Relaxed structures: TiTlAlAs2

In TiTlAlAs2, every Ti atom was replaced by Zr, Nb or Hf. Each began in the structure of TiTlAlAs2, and the atoms and the lattice relaxed within its symmetry.

ZrTlAlAs2 (P-4m2), held on the lattice of TiTlAlAs2, relaxed in PBEsol (Quantum ESPRESSO):
{"group": "P-4m2", "cell": {"a": 3.936, "c": 7.955}, "sites": [["Al", "1a", 0, 0, 0], ["As", "2g", 0, 0.5, 0.7767], ["Tl", "1d", 0, 0, 0.5], ["Zr", "1b", 0.5, 0.5, 0]]}
